Relaxed structures: Fm-3m KCl(100) on I4/mmm Ca4As2O(001)

1 cell of KCl(100) on 1 of Ca4As2O(001), with [01-1] along [010]; the film is strained by +2.7% and +2.7% in the plane and −0.5% along its normal. The learned potential PET-MAD placed the film on the substrate, for up to three pairs of terminations. DFT then relaxed up to 6 Å on each side of the interface, with the rest of the substrate held and the rest of the film rigid, and the same atoms of each slab alone.

The interface (6 As, 12 Ca, 6 Cl, 6 K and 3 O atoms), relaxed in r2SCAN+rVV10:
33
Lattice="4.5304 0 0 0 4.5304 0 0 0 51.84" pbc="T T F"
Ca 0.002 0.004 6.534
As 2.263 2.263 6.94
O 4.53 4.529 9.005
Ca 2.263 0 9.052
Ca 4.527 2.265 9.055
As 2.265 2.265 11.153
Ca 0 0 11.682
Ca 2.265 2.265 14.098
As 0 0 14.627
Ca 2.265 0 16.73
Ca 0 2.265 16.73
O 2.265 2.265 16.73
As 0 0 18.832
Ca 2.265 2.265 19.361
Ca 0 0 21.777
As 2.265 2.265 22.306
Ca 2.265 0 24.415
O 4.53 0 24.449
Ca 4.53 2.265 24.415
As 2.264 2.265 26.52
Ca 4.529 0 26.974
K 2.261 2.264 29.783
Cl 4.526 4.53 29.79
K 4.506 0.001 32.901
Cl 2.241 2.266 32.905
Cl 4.501 0 36
K 2.236 2.265 36
K 4.501 0 39.105
Cl 2.236 2.265 39.105
K 2.247 2.273 42.216
Cl 4.495 4.528 42.213
Cl 2.235 2.262 45.318
K 4.502 4.53 45.298

The strained slab of Fm-3m KCl(100) alone (6 Cl and 6 K atoms), relaxed in r2SCAN+rVV10:
12
Lattice="4.5304 0 0 0 4.5304 0 0 0 28.8" pbc="T T F"
Cl 4.498 0.009 6.639
K 2.236 2.277 6.661
Cl 2.224 2.263 9.743
K 4.491 4.526 9.734
K 2.228 2.264 12.843
Cl 4.493 4.529 12.843
Cl 2.228 2.264 15.949
K 4.493 4.529 15.949
K 2.239 2.272 19.059
Cl 4.486 4.527 19.056
K 4.493 4.529 22.141
Cl 2.226 2.261 22.161
